Relaxed structures: Pm-3m PrMg(110) on Pnma SrZrO3(010)

3 cells of PrMg(110) on 2 of SrZrO3(010), with [1-10] along [001]; the film is strained by +4.6% and −0.7% in the plane and −0.2% along its normal. The learned potential PET-MAD placed the film on the substrate, for up to three pairs of terminations. DFT then relaxed up to 6 Å on each side of the interface, with the rest of the substrate held and the rest of the film rigid, and the same atoms of each slab alone.

The interface (15 Mg, 60 O, 15 Pr, 20 Sr and 20 Zr atoms), relaxed in r2SCAN+rVV10:
130
Lattice="5.782 0 0 0 11.6516 0 0 0 46.08" pbc="T T F"
O 5.402 5.648 6.85
O 5.402 11.474 6.85
O 3.272 2.736 6.851
O 3.272 8.562 6.851
Sr 3.007 0.238 6.994
Sr 5.671 3.154 6.999
Sr 3.007 6.064 6.994
Sr 5.671 8.98 6.999
O 1.163 1.737 8.597
O 1.73 4.651 8.596
O 1.163 7.563 8.597
O 1.73 10.476 8.596
Zr 0.014 0.02 8.851
Zr 2.879 2.931 8.851
Zr 0.014 5.846 8.851
Zr 2.879 8.757 8.851
O 4.058 1.171 9.152
O 4.616 4.085 9.152
O 4.058 6.997 9.152
O 4.616 9.91 9.152
O 0.414 0.118 10.947
O 2.478 3.032 10.947
O 0.414 5.944 10.947
O 2.478 8.858 10.947
Sr 5.761 2.729 10.962
Sr 2.914 5.641 10.961
Sr 5.761 8.555 10.962
Sr 2.914 11.466 10.961
O 4.118 1.238 12.672
O 4.555 4.151 12.672
O 4.118 7.064 12.672
O 4.555 9.977 12.672
Zr 0 0 12.985
Zr 2.891 2.913 12.985
Zr 0 5.826 12.985
Zr 2.891 8.739 12.985
O 1.227 1.675 13.298
O 1.664 4.588 13.298
O 1.227 7.5 13.298
O 1.664 10.413 13.298
Sr 2.855 0.178 15.036
O 3.312 2.806 15.036
Sr 0.036 3.091 15.036
O 5.361 5.718 15.036
Sr 2.855 6.004 15.036
O 3.312 8.631 15.036
Sr 0.036 8.917 15.036
O 5.361 11.544 15.036
O 1.227 1.675 16.774
O 1.664 4.588 16.774
O 1.227 7.5 16.774
O 1.664 10.413 16.774
Zr 0 0 17.087
Zr 2.891 2.913 17.087
Zr 0 5.826 17.087
Zr 2.891 8.739 17.087
O 4.118 1.238 17.4
O 4.555 4.151 17.4
O 4.118 7.064 17.4
O 4.555 9.977 17.4
O 0.42 0.107 19.138
Sr 5.746 2.735 19.138
O 2.47 3.02 19.138
Sr 2.927 5.648 19.138
O 0.42 5.933 19.138
Sr 5.746 8.561 19.138
O 2.47 8.846 19.138
Sr 2.927 11.474 19.138
O 4.139 1.258 20.809
O 4.54 4.16 20.877
O 4.141 7.085 20.853
O 4.518 10.012 20.867
Zr 5.773 0.003 21.171
Zr 2.894 2.89 21.175
Zr 0.001 5.818 21.186
Zr 2.889 8.727 21.183
O 1.252 1.649 21.484
O 1.645 4.553 21.525
O 1.256 7.469 21.501
O 1.609 10.374 21.514
O 5.299 0.043 23.234
Sr 2.836 0.07 23.233
O 3.389 2.706 23.233
Sr 0.038 3.08 23.218
O 5.305 5.766 23.229
Sr 2.853 5.994 23.244
O 3.365 8.677 23.229
Sr 0.03 8.854 23.251
O 1.391 1.533 24.804
O 1.548 4.452 24.776
O 1.384 7.357 24.775
O 1.443 10.261 24.81
Zr 0.027 0.07 25.198
Zr 2.844 2.948 25.177
Zr 0.03 5.862 25.237
Zr 2.844 8.787 25.241
O 4.468 4.215 25.481
O 4.3 10.281 25.508
O 4.283 7.244 25.646
O 4.307 1.426 25.997
Pr 4.609 3.334 27.802
Pr 4.032 11.186 27.814
Pr 4.284 7.264 28.08
Mg 1.451 5.295 28.238
Mg 1.407 9.192 28.227
Mg 1.464 1.49 28.315
Mg 4.17 1.444 30.724
Mg 4.204 5.244 30.769
Mg 4.132 9.278 30.784
Pr 1.347 3.381 30.938
Pr 1.296 7.26 30.941
Pr 1.237 11.153 30.882
Mg 1.339 1.439 33.611
Pr 4.229 3.381 33.611
Mg 1.339 5.323 33.611
Pr 4.229 7.265 33.611
Mg 1.339 9.207 33.611
Pr 4.229 11.148 33.611
Mg 4.233 1.437 36.426
Pr 1.343 3.381 36.414
Mg 4.233 5.321 36.426
Pr 1.343 7.265 36.414
Mg 4.233 9.205 36.426
Pr 1.343 11.149 36.414
Pr 4.234 3.377 39.132
Pr 4.234 7.26 39.132
Pr 4.234 11.144 39.132
Mg 1.343 1.435 39.168
Mg 1.343 5.319 39.168
Mg 1.343 9.203 39.168

The strained slab of Pm-3m PrMg(110) alone (15 Mg and 15 Pr atoms), relaxed in r2SCAN+rVV10:
30
Lattice="5.782 0 0 0 11.6516 0 0 0 25.6" pbc="T T F"
Mg 1.315 1.458 7.23
Mg 1.315 5.342 7.23
Mg 1.315 9.226 7.23
Pr 4.205 3.401 7.466
Pr 4.205 7.284 7.466
Pr 4.205 11.168 7.466
Pr 1.285 3.4 9.997
Pr 1.285 7.284 9.997
Pr 1.286 11.168 9.997
Mg 4.172 1.458 10.104
Mg 4.172 5.342 10.104
Mg 4.172 9.226 10.104
Mg 1.293 1.459 12.803
Pr 4.184 3.4 12.803
Mg 1.293 5.342 12.803
Pr 4.184 7.284 12.803
Mg 1.293 9.226 12.803
Pr 4.184 11.168 12.803
Mg 4.188 1.457 15.618
Pr 1.297 3.401 15.606
Mg 4.188 5.341 15.618
Pr 1.297 7.285 15.606
Mg 4.188 9.225 15.618
Pr 1.297 11.168 15.606
Pr 4.189 3.396 18.324
Pr 4.189 7.28 18.324
Pr 4.189 11.164 18.324
Mg 1.297 1.455 18.36
Mg 1.297 5.339 18.36
Mg 1.297 9.223 18.36

The interface (15 Mg, 60 O, 15 Pr, 20 Sr and 20 Zr atoms), relaxed in r2SCAN+rVV10:
130
Lattice="5.782 0 0 0 11.6516 0 0 0 46.08" pbc="T T F"
O 4.189 1.306 6.835
O 4.484 4.22 6.83
O 4.189 7.132 6.835
O 4.484 10.046 6.83
Zr 5.714 0.023 7.107
Zr 2.957 2.938 7.107
Zr 5.714 5.849 7.107
Zr 2.957 8.763 7.107
O 1.35 1.535 7.33
O 1.542 4.449 7.332
O 1.35 7.361 7.33
O 1.542 10.275 7.332
Sr 0.061 3.045 8.949
Sr 0.061 8.871 8.949
Sr 2.829 0.134 8.951
Sr 2.829 5.96 8.951
O 3.302 2.832 9.061
O 5.373 5.742 9.061
O 3.302 8.658 9.061
O 5.373 11.568 9.061
O 1.225 1.672 10.787
O 1.665 4.585 10.789
O 1.225 7.497 10.787
O 1.665 10.411 10.789
Zr 2.884 2.901 11.119
Zr 0.005 5.813 11.119
Zr 2.884 8.727 11.119
Zr 0.005 11.639 11.119
O 4.118 1.238 11.418
O 4.555 4.151 11.418
O 4.118 7.064 11.418
O 4.555 9.977 11.418
O 0.42 0.107 13.156
Sr 5.746 2.735 13.156
O 2.47 3.02 13.156
Sr 2.927 5.648 13.156
O 0.42 5.933 13.156
Sr 5.746 8.561 13.156
O 2.47 8.846 13.156
Sr 2.927 11.474 13.156
O 4.118 1.238 14.894
O 4.555 4.151 14.894
O 4.118 7.064 14.894
O 4.555 9.977 14.894
Zr 0 0 15.206
Zr 2.891 2.913 15.206
Zr 0 5.826 15.206
Zr 2.891 8.739 15.206
O 1.227 1.675 15.519
O 1.664 4.588 15.519
O 1.227 7.5 15.519
O 1.664 10.413 15.519
Sr 2.855 0.178 17.257
O 3.312 2.806 17.257
Sr 0.036 3.091 17.257
O 5.361 5.718 17.257
Sr 2.855 6.004 17.257
O 3.312 8.631 17.257
Sr 0.036 8.917 17.257
O 5.361 11.544 17.257
O 1.227 1.675 18.995
O 1.664 4.588 18.995
O 1.227 7.5 18.995
O 1.664 10.413 18.995
Zr 0 0 19.308
Zr 2.891 2.913 19.308
Zr 0 5.826 19.308
Zr 2.891 8.739 19.308
O 4.118 1.238 19.621
O 4.555 4.151 19.621
O 4.118 7.064 19.621
O 4.555 9.977 19.621
O 0.411 0.121 21.35
Sr 5.761 8.559 21.333
O 2.478 8.855 21.329
Sr 2.913 11.474 21.319
Sr 5.75 2.756 21.373
O 2.494 3.034 21.373
Sr 2.923 5.638 21.357
O 0.401 5.879 21.369
O 4.078 1.184 23.092
O 4.134 7.088 23.106
O 4.567 9.971 23.114
O 4.519 4.181 23.259
Zr 0.014 0.024 23.414
Zr 0.02 5.842 23.441
Zr 2.886 8.758 23.38
Zr 2.872 2.87 23.478
O 1.252 7.507 23.567
O 1.675 10.434 23.584
O 1.133 1.734 23.671
O 1.639 4.572 23.791
Sr 5.717 8.864 25.185
Sr 2.993 0.003 25.275
Sr 2.945 6.062 25.283
O 3.29 2.541 25.441
Sr 5.736 3.135 25.385
O 5.472 6.105 25.504
O 3.163 8.708 25.462
O 5.496 11.404 25.493
Mg 2.88 2.37 27.428
Mg 2.914 8.865 27.55
Pr 5.741 6.574 27.879
Pr 0.13 11.5 27.887
Mg 2.814 5.153 28.49
Pr 0.05 3.315 28.869
Pr 3.124 11.196 30.401
Mg 0.239 9.183 30.699
Pr 3.141 7.291 30.863
Pr 3.158 3.273 31.047
Mg 0.338 5.462 31.035
Mg 0.279 1.191 31.088
Mg 3.084 1.386 33.661
Pr 0.193 3.328 33.661
Mg 3.084 5.27 33.661
Pr 0.193 7.212 33.661
Mg 3.084 9.154 33.661
Pr 0.193 11.096 33.661
Mg 0.197 1.385 36.476
Pr 3.088 3.328 36.463
Mg 0.197 5.268 36.476
Pr 3.088 7.212 36.463
Mg 0.197 9.152 36.476
Pr 3.088 11.096 36.463
Mg 3.088 1.383 39.218
Pr 0.198 3.324 39.182
Mg 3.088 5.266 39.218
Pr 0.198 7.208 39.182
Mg 3.088 9.15 39.218
Pr 0.198 11.092 39.182
